Relaxed structures from a DFT study of Nb at the coincidence interface of Mo(110) with O-terminated α-quartz SiO2(0001)

They can include metastable forms and reference structures, such as a clean host or a free molecule. Learned potentials proposed many of the starting structures, and made any amorphous part.

A periodic cell (Mo100NbO72Si30), relaxed in r2SCAN with the first 35 atoms held:
203
Lattice="-5.4572 7.7176 0 -11.8239 -5.1451 0 0.0711 -0.8247 23.7967" pbc="T T T"
Mo -11.497 -1.322 0.016
Mo -6.066 6.372 0.036
Mo -10.755 -3.882 0.142
Mo -14.227 -1.244 0.085
Mo -3.311 -1.147 0.101
Mo -9.755 1.146 0.109
Mo -10.728 4.047 0.104
Mo -8.928 -1.288 0.152
Mo -15.163 1.236 0.177
Mo -4.249 1.394 0.173
Mo -5.194 3.97 0.153
Si -12.531 -2.792 21.05
Si -7.523 -2.19 21.165
Si -2.848 -1.933 21.163
Si -14.877 1.474 21.179
Si -10.098 1.715 21.177
Si -5.642 1.717 21.191
O -11.284 -2.181 21.86
O -13.486 1.748 22.001
O -7.02 1.66 22.048
O -8.462 -3.113 22.134
O -4.182 -2.129 22.053
O -1.855 1.932 22.136
O -6.837 -1.115 22.19
O -10.925 0.724 22.181
O -9.459 2.805 22.216
O -1.784 -1.354 22.317
O -4.506 1.902 22.337
O -16.039 1.476 22.351
Mo -13.236 3.101 23.634
Mo -7.103 0.399 23.694
Mo -1.542 0.508 23.728
Mo -12.432 0.595 23.664
Mo -7.851 2.904 23.659
Mo -5.852 -2.061 23.792
Mo -11.587 2.618 2.142
Mo -11.583 -5.106 2.208
Mo -9.726 -2.567 2.226
Mo -7.022 -2.513 2.25
Mo -13.323 0.013 2.23
Mo -10.668 0.043 2.243
Mo -7.891 -0.006 2.247
Mo -5.204 0.036 2.208
Mo -14.25 2.586 2.2
Mo -8.796 2.591 2.155
Mo -6.12 2.616 2.205
Mo -3.341 2.594 2.225
Mo -9.715 5.157 2.213
Mo -7.019 5.181 2.209
Mo -12.47 -2.544 2.255
Mo -2.429 0.029 2.282
Mo -4.253 5.175 2.263
Mo -6.081 -1.274 4.447
Mo -9.745 1.318 4.437
Mo -7.009 1.312 4.448
Mo -13.357 3.881 4.449
Mo -10.624 3.874 4.435
Mo -7.915 3.881 4.444
Mo -10.634 -3.838 4.473
Mo -14.271 -1.254 4.482
Mo -11.546 -1.278 4.481
Mo -3.369 -1.257 4.461
Mo -8.836 -1.246 4.462
Mo -15.186 1.317 4.459
Mo -12.45 1.315 4.46
Mo -4.273 1.311 4.473
Mo -1.546 1.313 4.464
Mo -5.187 3.874 4.464
Mo -6.086 6.444 4.474
Mo -11.553 -5.1 6.683
Mo -9.729 -2.554 6.692
Mo -7.005 -2.554 6.663
Mo -12.455 -2.54 6.706
Mo -13.368 0.012 6.683
Mo -10.646 0.023 6.696
Mo -7.911 0.013 6.663
Mo -5.182 0.03 6.673
Mo -2.439 0.026 6.697
Mo -14.282 2.596 6.684
Mo -11.558 2.593 6.68
Mo -8.824 2.596 6.677
Mo -6.097 2.602 6.677
Mo -3.359 2.597 6.696
Mo -9.728 5.159 6.68
Mo -7.002 5.172 6.684
Mo -4.266 5.164 6.696
Mo -10.628 -3.814 8.927
Mo -14.292 -1.272 8.949
Mo -6.079 -1.293 8.894
Mo -3.376 -1.265 8.908
Mo -8.862 -1.236 8.91
Mo -15.196 1.316 8.889
Mo -12.452 1.305 8.888
Mo -9.728 1.316 8.911
Mo -7.02 1.329 8.89
Mo -4.226 1.278 8.9
Mo -13.384 3.873 8.931
Mo -10.626 3.873 8.926
Mo -7.933 3.893 8.943
Mo -5.182 3.899 8.935
Mo -6.09 6.455 8.88
Mo -11.57 -1.269 8.992
Mo -1.531 1.32 9.006
Mo -5.22 0.01 10.943
Mo -11.577 2.526 10.939
Mo -7.031 5.318 10.949
Mo -11.497 -5.126 11.022
Mo -7.864 -0.007 10.963
Mo -13.484 0.088 11.042
Mo -5.993 2.438 11.031
Mo -7.103 -2.426 11.076
Mo -14.248 2.572 11.145
Mo -4.313 5.184 11.132
Mo -9.569 -2.479 11.237
Mo -2.274 0.074 11.172
Mo -3.552 2.53 11.213
Mo -8.854 2.684 11.234
Mo -9.775 4.976 11.248
Nb -10.757 -0.02 11.309
O -10.204 -4.125 12.508
O -14.722 -0.962 12.516
O -4.134 -0.859 12.503
O -8.956 0.789 12.591
O -12.741 2.671 12.733
O -7.224 2.895 12.668
O -5.818 5.092 12.684
O -5.901 -2.844 12.784
O -12.409 -0.098 12.809
O -0.646 0.13 12.834
O -2.987 1.358 12.827
O -10.117 -1.42 12.957
Si -6.476 3.97 13.645
Si -13.575 -0.782 13.714
Si -3.694 0.177 13.694
Si -11.953 3.681 13.731
Si -11.177 -4.707 13.755
Si -9.267 -0.303 13.787
O -13.08 -2.172 14.315
O -15.764 1.77 14.293
O -7.949 -0.894 14.508
O -10.752 2.934 14.532
O -5.307 3.217 14.461
O -4.935 0.648 14.607
O -2.639 -0.544 14.67
O -7.514 4.6 14.695
O -7.547 -3.464 14.823
O -10.178 0.392 14.915
O -14.142 -0.013 15.006
O -11.497 -3.921 15.129
Si -5.389 1.945 15.45
Si -7.78 -2.077 15.612
Si -15.198 1.044 15.612
Si -10.517 1.786 15.649
Si -8.052 5.836 15.565
Si -12.507 -2.785 15.684
O -6.884 1.716 15.984
O -4.064 -2.3 16.056
O -4.622 5.517 16.39
O -9.116 -2.184 16.482
O -11.848 1.562 16.503
O -6.552 -1.78 16.594
O -11.68 -1.75 16.608
O -1.883 1.808 16.613
O -14.408 1.971 16.68
O -9.328 2.187 16.66
O -4.455 2.259 16.707
O -7.123 6.162 16.835
Si -5.103 -1.992 17.241
Si -7.86 1.9 17.252
Si -10.334 -1.906 17.492
Si -13.04 1.833 17.538
Si -5.667 6.053 17.507
Si -3.099 2.329 17.552
O -11.541 -5.387 18.046
O -4.699 -0.614 17.968
O -14.725 -1.305 18.075
O -7.783 0.551 18.146
O -7.442 3.157 18.172
O -12.779 3.212 18.348
O -10.518 4.501 18.296
O -10.106 -0.555 18.354
O -10.422 -3.124 18.527
O -13.094 0.622 18.601
O -3.26 1.391 18.848
O -5.768 5.076 18.775
Si -10.95 -4.462 19.22
Si -8.779 -0.167 19.205
Si -13.914 -0.588 19.277
Si -4.086 0.081 19.278
Si -11.52 3.671 19.26
Si -6.677 3.901 19.381
O -8.204 -1.513 19.868
O -10.868 2.359 19.917
O -12.973 -1.689 19.956
O -3.005 -0.864 19.988
O -15.189 2.577 20.041
O -5.652 2.942 20.155
O -12.14 -4.147 20.258
O -5.296 0.409 20.303
O -14.867 0.032 20.433
O -8.986 0.83 20.434
O -6.403 -3.129 20.519
O -7.745 4.442 20.468

A periodic cell (Mo100NbO72Si30), relaxed in r2SCAN with the first 35 atoms held:
203
Lattice="-5.4572 7.7176 0 -11.8239 -5.1451 0 0.0711 -0.8247 23.7967" pbc="T T T"
Mo -11.497 -1.322 0.016
Mo -6.066 6.372 0.036
Mo -10.755 -3.882 0.142
Mo -14.227 -1.244 0.085
Mo -3.311 -1.147 0.101
Mo -9.755 1.146 0.109
Mo -10.728 4.047 0.104
Mo -8.928 -1.288 0.152
Mo -15.163 1.236 0.177
Mo -4.249 1.394 0.173
Mo -5.194 3.97 0.153
Si -12.531 -2.792 21.05
Si -7.523 -2.19 21.165
Si -2.848 -1.933 21.163
Si -14.877 1.474 21.179
Si -10.098 1.715 21.177
Si -5.642 1.717 21.191
O -11.284 -2.181 21.86
O -13.486 1.748 22.001
O -7.02 1.66 22.048
O -8.462 -3.113 22.134
O -4.182 -2.129 22.053
O -1.855 1.932 22.136
O -6.837 -1.115 22.19
O -10.925 0.724 22.181
O -9.459 2.805 22.216
O -1.784 -1.354 22.317
O -4.506 1.902 22.337
O -16.039 1.476 22.351
Mo -13.236 3.101 23.634
Mo -7.103 0.399 23.694
Mo -1.542 0.508 23.728
Mo -12.432 0.595 23.664
Mo -7.851 2.904 23.659
Mo -5.852 -2.061 23.792
Mo -11.587 2.619 2.143
Mo -11.583 -5.106 2.21
Mo -9.726 -2.568 2.225
Mo -13.323 0.013 2.23
Mo -10.668 0.043 2.244
Mo -7.891 -0.007 2.248
Mo -5.204 0.036 2.209
Mo -14.249 2.585 2.201
Mo -8.795 2.59 2.156
Mo -6.12 2.616 2.205
Mo -3.34 2.593 2.226
Mo -9.715 5.156 2.214
Mo -7.019 5.181 2.21
Mo -12.469 -2.544 2.256
Mo -7.021 -2.512 2.251
Mo -2.428 0.029 2.283
Mo -4.253 5.174 2.263
Mo -6.081 -1.277 4.449
Mo -9.744 1.318 4.438
Mo -7.008 1.311 4.449
Mo -10.624 3.874 4.434
Mo -7.916 3.88 4.448
Mo -10.632 -3.839 4.472
Mo -14.272 -1.255 4.481
Mo -11.546 -1.28 4.479
Mo -3.368 -1.258 4.462
Mo -8.836 -1.245 4.465
Mo -15.185 1.315 4.461
Mo -12.449 1.314 4.463
Mo -4.275 1.31 4.473
Mo -1.545 1.312 4.466
Mo -13.358 3.881 4.452
Mo -5.187 3.873 4.464
Mo -6.085 6.444 4.474
Mo -11.552 -5.104 6.686
Mo -9.733 -2.554 6.697
Mo -7.001 -2.555 6.667
Mo -12.454 -2.545 6.7
Mo -13.366 0.006 6.684
Mo -10.645 0.026 6.705
Mo -7.911 0.012 6.664
Mo -5.18 0.029 6.674
Mo -2.441 0.022 6.697
Mo -14.282 2.595 6.683
Mo -11.556 2.595 6.682
Mo -8.824 2.598 6.677
Mo -6.096 2.598 6.677
Mo -3.361 2.595 6.697
Mo -9.732 5.158 6.683
Mo -7.004 5.169 6.688
Mo -4.269 5.164 6.696
Mo -10.625 -3.816 8.928
Mo -14.289 -1.277 8.943
Mo -6.08 -1.297 8.892
Mo -3.368 -1.261 8.911
Mo -8.859 -1.246 8.91
Mo -15.191 1.311 8.895
Mo -12.464 1.308 8.878
Mo -9.736 1.295 8.908
Mo -7.029 1.329 8.892
Mo -4.229 1.275 8.902
Mo -13.38 3.874 8.93
Mo -7.928 3.89 8.945
Mo -5.182 3.897 8.928
Mo -6.093 6.454 8.881
Mo -11.568 -1.26 9.024
Mo -1.532 1.319 9.008
Mo -10.613 3.86 8.953
Mo -11.592 2.477 10.948
Mo -11.5 -5.127 11.017
Mo -7.855 -0.022 10.968
Mo -5.236 0.018 10.952
Mo -13.446 0.081 11.048
Mo -5.999 2.456 11.024
Mo -7.032 5.305 10.957
Mo -7.095 -2.437 11.075
Mo -4.307 5.186 11.129
Mo -9.567 -2.487 11.222
Mo -10.814 -0.014 11.231
Mo -2.258 0.086 11.181
Mo -3.536 2.54 11.201
Mo -14.23 2.588 11.153
Mo -9.767 5.088 11.192
Nb -8.808 2.573 11.326
O -10.204 -4.121 12.507
O -14.712 -0.958 12.506
O -4.161 -0.836 12.522
O -8.872 0.8 12.637
O -12.752 2.658 12.749
O -7.194 2.929 12.708
O -5.798 5.12 12.697
O -5.883 -2.887 12.757
O -12.423 -0.052 12.836
O -0.647 0.133 12.832
O -2.981 1.37 12.823
O -10.147 -1.381 12.883
Si -13.578 -0.77 13.72
Si -3.696 0.201 13.699
Si -11.93 3.655 13.727
Si -6.443 4.009 13.673
Si -11.177 -4.707 13.754
Si -9.281 -0.316 13.765
O -13.06 -2.16 14.304
O -15.759 1.775 14.293
O -7.983 -0.958 14.481
O -10.712 2.899 14.497
O -5.279 3.253 14.492
O -4.932 0.68 14.613
O -2.643 -0.524 14.675
O -7.491 4.63 14.718
O -7.49 -3.495 14.852
O -10.18 0.359 14.916
O -14.177 -0.04 15.021
O -11.505 -3.926 15.129
Si -5.389 1.969 15.464
Si -7.779 -2.103 15.613
Si -15.214 1.041 15.617
Si -10.513 1.761 15.638
Si -8.058 5.86 15.576
Si -12.509 -2.782 15.679
O -4.076 -2.287 16.047
O -6.893 1.737 15.974
O -4.653 5.531 16.387
O -9.114 -2.232 16.483
O -11.861 1.565 16.472
O -11.675 -1.759 16.611
O -6.561 -1.751 16.594
O -1.901 1.823 16.596
O -14.417 1.959 16.687
O -9.338 2.166 16.663
O -4.477 2.259 16.742
O -7.148 6.191 16.858
Si -5.111 -1.979 17.237
Si -7.863 1.906 17.251
Si -10.326 -1.916 17.49
Si -13.038 1.827 17.528
Si -5.685 6.068 17.515
Si -3.102 2.335 17.557
O -4.694 -0.606 17.966
O -11.545 -5.376 18.051
O -14.726 -1.299 18.076
O -7.767 0.563 18.152
O -7.454 3.17 18.167
O -10.084 -0.555 18.331
O -12.773 3.205 18.338
O -10.527 4.511 18.288
O -10.426 -3.114 18.547
O -13.078 0.616 18.593
O -5.777 5.084 18.779
O -3.244 1.392 18.852
Si -10.951 -4.459 19.228
Si -8.77 -0.164 19.2
Si -13.907 -0.586 19.274
Si -4.079 0.085 19.278
Si -11.52 3.672 19.255
Si -6.683 3.903 19.38
O -8.199 -1.511 19.866
O -10.862 2.363 19.914
O -12.971 -1.692 19.953
O -3.002 -0.867 19.985
O -15.186 2.577 20.042
O -5.657 2.939 20.148
O -12.14 -4.152 20.268
O -5.289 0.41 20.304
O -14.86 0.035 20.43
O -8.989 0.827 20.432
O -6.407 -3.133 20.516
O -7.747 4.438 20.472

A periodic cell (Mo100NbO72Si30), relaxed in r2SCAN with the first 35 atoms held:
203
Lattice="-5.4572 7.7176 0 -11.8239 -5.1451 0 0.0711 -0.8247 23.7967" pbc="T T T"
Mo -11.497 -1.322 0.016
Mo -6.066 6.372 0.036
Mo -10.755 -3.882 0.142
Mo -14.227 -1.244 0.085
Mo -3.311 -1.147 0.101
Mo -9.755 1.146 0.109
Mo -10.728 4.047 0.104
Mo -8.928 -1.288 0.152
Mo -15.163 1.236 0.177
Mo -4.249 1.394 0.173
Mo -5.194 3.97 0.153
Si -12.531 -2.792 21.05
Si -7.523 -2.19 21.165
Si -2.848 -1.933 21.163
Si -14.877 1.474 21.179
Si -10.098 1.715 21.177
Si -5.642 1.717 21.191
O -11.284 -2.181 21.86
O -13.486 1.748 22.001
O -7.02 1.66 22.048
O -8.462 -3.113 22.134
O -4.182 -2.129 22.053
O -1.855 1.932 22.136
O -6.837 -1.115 22.19
O -10.925 0.724 22.181
O -9.459 2.805 22.216
O -1.784 -1.354 22.317
O -4.506 1.902 22.337
O -16.039 1.476 22.351
Mo -13.236 3.101 23.634
Mo -7.103 0.399 23.694
Mo -1.542 0.508 23.728
Mo -12.432 0.595 23.664
Mo -7.851 2.904 23.659
Mo -5.852 -2.061 23.792
Mo -11.586 2.619 2.143
Mo -11.581 -5.105 2.209
Mo -9.724 -2.567 2.226
Mo -13.322 0.014 2.23
Mo -10.666 0.044 2.244
Mo -7.89 -0.005 2.248
Mo -5.203 0.037 2.209
Mo -14.247 2.587 2.2
Mo -8.795 2.592 2.157
Mo -6.12 2.617 2.204
Mo -3.339 2.594 2.226
Mo -9.715 5.157 2.214
Mo -7.018 5.182 2.211
Mo -12.469 -2.543 2.256
Mo -7.02 -2.51 2.251
Mo -2.428 0.029 2.282
Mo -4.252 5.176 2.263
Mo -6.082 -1.274 4.448
Mo -9.743 1.321 4.439
Mo -10.624 3.879 4.436
Mo -7.915 3.881 4.446
Mo -10.63 -3.838 4.472
Mo -14.269 -1.254 4.482
Mo -11.544 -1.278 4.481
Mo -3.368 -1.255 4.464
Mo -8.834 -1.243 4.466
Mo -15.182 1.317 4.46
Mo -12.448 1.318 4.462
Mo -7.006 1.312 4.452
Mo -4.273 1.311 4.473
Mo -1.543 1.314 4.465
Mo -13.356 3.882 4.452
Mo -5.184 3.875 4.465
Mo -6.086 6.445 4.473
Mo -11.544 -5.103 6.684
Mo -9.727 -2.552 6.696
Mo -12.448 -2.544 6.696
Mo -6.999 -2.548 6.673
Mo -13.364 0.008 6.686
Mo -10.647 0.028 6.7
Mo -7.91 0.018 6.667
Mo -5.18 0.036 6.684
Mo -2.435 0.024 6.692
Mo -14.278 2.599 6.687
Mo -11.554 2.597 6.688
Mo -8.823 2.604 6.677
Mo -6.093 2.607 6.68
Mo -3.358 2.597 6.692
Mo -9.732 5.165 6.683
Mo -6.995 5.174 6.685
Mo -4.265 5.169 6.693
Mo -10.621 -3.812 8.927
Mo -14.277 -1.263 8.928
Mo -6.083 -1.287 8.906
Mo -3.369 -1.264 8.909
Mo -8.865 -1.236 8.911
Mo -15.182 1.319 8.896
Mo -12.457 1.315 8.883
Mo -9.724 1.311 8.919
Mo -7.022 1.334 8.892
Mo -4.221 1.279 8.893
Mo -13.376 3.878 8.948
Mo -10.624 3.874 8.944
Mo -7.93 3.898 8.935
Mo -5.167 3.888 8.945
Mo -6.085 6.458 8.875
Mo -11.565 -1.263 9.021
Mo -1.52 1.322 8.998
Mo -5.212 0.046 10.946
Mo -11.54 2.474 10.947
Mo -7.019 5.299 10.934
Mo -11.49 -5.127 11.024
Mo -7.899 -0.002 10.963
Mo -6.029 2.434 11.02
Mo -7.124 -2.391 11.101
Mo -13.426 0.089 11.055
Mo -14.241 2.6 11.14
Mo -4.302 5.221 11.136
Mo -9.576 -2.479 11.233
Mo -10.807 -0.007 11.209
Mo -2.287 0.045 11.164
Nb -3.434 2.563 11.25
Mo -8.803 2.757 11.261
Mo -9.774 4.972 11.257
O -10.207 -4.114 12.516
O -14.691 -0.938 12.537
O -4.113 -0.841 12.494
O -8.948 0.813 12.571
O -12.728 2.733 12.697
O -7.21 2.845 12.722
O -5.82 5.061 12.674
O -5.89 -2.799 12.792
O -0.636 0.098 12.836
O -10.179 -1.372 12.882
O -12.43 0.033 12.866
O -2.961 1.355 12.861
Si -13.552 -0.729 13.745
Si -9.316 -0.281 13.74
Si -3.679 0.171 13.711
Si -11.941 3.714 13.724
Si -6.464 3.95 13.658
Si -11.174 -4.715 13.759
O -13.016 -2.128 14.292
O -15.745 1.771 14.298
O -8.014 -0.91 14.468
O -10.749 2.95 14.519
O -5.28 3.213 14.474
O -4.92 0.64 14.625
O -2.628 -0.566 14.676
O -7.492 4.588 14.715
O -7.544 -3.457 14.82
O -10.21 0.402 14.89
O -11.512 -3.933 15.131
O -14.169 -0.04 15.059
Si -5.389 1.939 15.46
Si -7.798 -2.063 15.592
Si -15.214 1.045 15.633
Si -10.529 1.795 15.635
Si -8.054 5.818 15.577
Si -12.505 -2.775 15.671
O -4.076 -2.309 16.046
O -6.893 1.713 15.973
O -4.654 5.53 16.394
O -9.115 -2.189 16.49
O -11.863 1.586 16.489
O -11.68 -1.76 16.62
O -6.557 -1.736 16.553
O -1.914 1.835 16.567
O -9.336 2.181 16.649
O -14.426 1.972 16.701
O -4.485 2.253 16.739
O -7.153 6.155 16.863
Si -5.121 -1.98 17.223
Si -7.867 1.902 17.244
Si -10.332 -1.91 17.499
Si -13.046 1.834 17.541
Si -3.107 2.334 17.547
Si -5.689 6.06 17.52
O -4.701 -0.613 17.961
O -11.562 -5.377 18.05
O -14.733 -1.304 18.079
O -7.787 0.558 18.146
O -7.448 3.162 18.164
O -10.552 4.511 18.276
O -10.105 -0.556 18.357
O -12.792 3.206 18.363
O -10.419 -3.125 18.538
O -13.086 0.612 18.593
O -3.237 1.38 18.836
O -5.773 5.081 18.789
Si -10.954 -4.463 19.224
Si -8.778 -0.166 19.205
Si -13.912 -0.59 19.276
Si -4.081 0.08 19.27
Si -11.526 3.673 19.259
Si -6.684 3.899 19.38
O -8.196 -1.512 19.864
O -10.857 2.365 19.911
O -12.972 -1.694 19.951
O -3.005 -0.87 19.983
O -15.191 2.571 20.038
O -5.657 2.94 20.151
O -12.139 -4.151 20.267
O -5.287 0.413 20.298
O -14.86 0.032 20.434
O -8.986 0.825 20.439
O -6.401 -3.132 20.524
O -7.752 4.437 20.469

A periodic cell (Mo100NbO72Si30), relaxed in r2SCAN with the first 35 atoms held:
203
Lattice="-5.4572 7.7176 0 -11.8239 -5.1451 0 0.0711 -0.8247 23.7967" pbc="T T T"
Mo -11.497 -1.322 0.016
Mo -6.066 6.372 0.036
Mo -10.755 -3.882 0.142
Mo -14.227 -1.244 0.085
Mo -3.311 -1.147 0.101
Mo -9.755 1.146 0.109
Mo -10.728 4.047 0.104
Mo -8.928 -1.288 0.152
Mo -15.163 1.236 0.177
Mo -4.249 1.394 0.173
Mo -5.194 3.97 0.153
Si -12.531 -2.792 21.05
Si -7.523 -2.19 21.165
Si -2.848 -1.933 21.163
Si -14.877 1.474 21.179
Si -10.098 1.715 21.177
Si -5.642 1.717 21.191
O -11.284 -2.181 21.86
O -13.486 1.748 22.001
O -7.02 1.66 22.048
O -8.462 -3.113 22.134
O -4.182 -2.129 22.053
O -1.855 1.932 22.136
O -6.837 -1.115 22.19
O -10.925 0.724 22.181
O -9.459 2.805 22.216
O -1.784 -1.354 22.317
O -4.506 1.902 22.337
O -16.039 1.476 22.351
Mo -13.236 3.101 23.634
Mo -7.103 0.399 23.694
Mo -1.542 0.508 23.728
Mo -12.432 0.595 23.664
Mo -7.851 2.904 23.659
Mo -5.852 -2.061 23.792
Mo -11.585 2.619 2.143
Mo -11.579 -5.105 2.209
Mo -9.722 -2.566 2.226
Mo -13.32 0.015 2.229
Mo -10.665 0.044 2.244
Mo -7.889 -0.005 2.248
Mo -5.202 0.037 2.208
Mo -14.247 2.586 2.2
Mo -8.794 2.592 2.155
Mo -6.118 2.617 2.204
Mo -3.337 2.594 2.225
Mo -9.713 5.158 2.214
Mo -7.017 5.182 2.209
Mo -12.466 -2.542 2.256
Mo -7.019 -2.511 2.251
Mo -2.425 0.029 2.282
Mo -4.25 5.175 2.263
Mo -6.078 -1.274 4.449
Mo -9.74 1.321 4.439
Mo -7.006 1.312 4.448
Mo -10.622 3.877 4.434
Mo -7.913 3.883 4.446
Mo -10.628 -3.838 4.476
Mo -14.264 -1.255 4.482
Mo -11.539 -1.277 4.479
Mo -3.364 -1.255 4.462
Mo -8.833 -1.245 4.466
Mo -15.179 1.317 4.46
Mo -12.446 1.316 4.461
Mo -4.27 1.312 4.471
Mo -1.539 1.314 4.466
Mo -13.351 3.883 4.453
Mo -5.18 3.875 4.461
Mo -6.083 6.445 4.475
Mo -11.54 -5.104 6.684
Mo -9.724 -2.552 6.699
Mo -6.996 -2.55 6.671
Mo -12.447 -2.547 6.707
Mo -13.354 0.009 6.683
Mo -10.642 0.026 6.701
Mo -7.907 0.018 6.666
Mo -5.179 0.035 6.673
Mo -2.434 0.028 6.693
Mo -14.273 2.599 6.688
Mo -11.547 2.598 6.69
Mo -8.819 2.605 6.676
Mo -6.089 2.605 6.673
Mo -3.353 2.598 6.691
Mo -9.724 5.168 6.684
Mo -6.99 5.174 6.677
Mo -4.257 5.167 6.692
Mo -10.615 -3.818 8.936
Mo -14.277 -1.277 8.94
Mo -6.075 -1.285 8.9
Mo -3.362 -1.271 8.903
Mo -8.859 -1.237 8.916
Mo -15.168 1.311 8.889
Mo -12.451 1.314 8.886
Mo -9.712 1.31 8.919
Mo -7.014 1.334 8.891
Mo -4.221 1.278 8.896
Mo -10.62 3.873 8.942
Mo -7.926 3.892 8.931
Mo -5.158 3.896 8.919
Mo -6.089 6.462 8.882
Mo -11.557 -1.261 9.023
Mo -1.517 1.326 8.983
Mo -13.366 3.876 8.952
Mo -6.973 5.252 10.927
Mo -11.426 -5.141 11.02
Mo -7.876 0.015 10.961
Mo -5.218 0.036 10.95
Mo -13.412 0.084 11.043
Mo -11.519 2.469 10.952
Mo -5.983 2.458 11.029
Mo -7.103 -2.395 11.091
Mo -14.226 2.599 11.148
Mo -4.276 5.208 11.126
Mo -9.561 -2.473 11.238
Mo -10.798 -0.017 11.215
Mo -3.531 2.527 11.22
Nb -2.314 0.067 11.263
Mo -8.799 2.769 11.251
Mo -9.727 5.037 11.251
O -10.198 -4.109 12.531
O -14.692 -0.951 12.496
O -4.096 -0.811 12.528
O -8.926 0.829 12.572
O -12.713 2.719 12.701
O -7.191 2.877 12.709
O -5.783 5.083 12.688
O -5.868 -2.818 12.77
O -0.659 0.159 12.801
O -10.154 -1.361 12.885
O -12.427 0.011 12.855
O -3.01 1.417 12.911
Si -13.571 -0.742 13.719
Si -9.293 -0.264 13.74
Si -11.929 3.713 13.72
Si -6.457 3.981 13.661
Si -11.196 -4.696 13.753
Si -3.715 0.223 13.752
O -13.022 -2.123 14.292
O -15.801 1.769 14.294
O -7.993 -0.894 14.471
O -10.743 2.958 14.529
O -5.3 3.237 14.505
O -2.652 -0.511 14.711
O -4.976 0.652 14.653
O -7.506 4.638 14.686
O -7.538 -3.444 14.802
O -10.191 0.412 14.89
O -14.199 -0.036 15.02
O -11.538 -3.931 15.132
Si -5.428 1.961 15.483
Si -7.8 -2.058 15.587
Si -15.237 1.042 15.616
Si -10.539 1.794 15.64
Si -8.067 5.848 15.576
Si -12.527 -2.768 15.674
O -4.085 -2.297 16.043
O -6.939 1.748 15.976
O -4.662 5.521 16.397
O -9.132 -2.187 16.463
O -11.888 1.566 16.463
O -11.697 -1.766 16.631
O -6.571 -1.746 16.569
O -1.948 1.849 16.558
O -14.439 1.968 16.681
O -9.375 2.183 16.686
O -4.525 2.252 16.769
O -7.159 6.159 16.864
Si -5.128 -1.982 17.227
Si -7.897 1.912 17.261
Si -10.337 -1.915 17.491
Si -13.061 1.827 17.525
Si -5.695 6.059 17.521
Si -3.131 2.336 17.553
O -11.565 -5.379 18.05
O -4.71 -0.614 17.964
O -14.751 -1.305 18.087
O -7.793 0.561 18.148
O -7.47 3.168 18.18
O -12.79 3.197 18.346
O -10.552 4.508 18.277
O -10.106 -0.563 18.352
O -10.408 -3.132 18.528
O -13.1 0.609 18.583
O -3.239 1.375 18.838
O -5.782 5.081 18.79
Si -10.952 -4.464 19.221
Si -8.783 -0.169 19.205
Si -13.918 -0.592 19.276
Si -4.084 0.076 19.272
Si -11.531 3.666 19.253
Si -6.688 3.899 19.386
O -8.199 -1.513 19.866
O -10.862 2.361 19.912
O -12.974 -1.694 19.95
O -3.006 -0.877 19.978
O -15.191 2.568 20.035
O -5.657 2.936 20.147
O -12.136 -4.148 20.264
O -5.287 0.41 20.303
O -14.86 0.03 20.439
O -8.989 0.823 20.438
O -6.41 -3.137 20.517
O -7.747 4.433 20.484
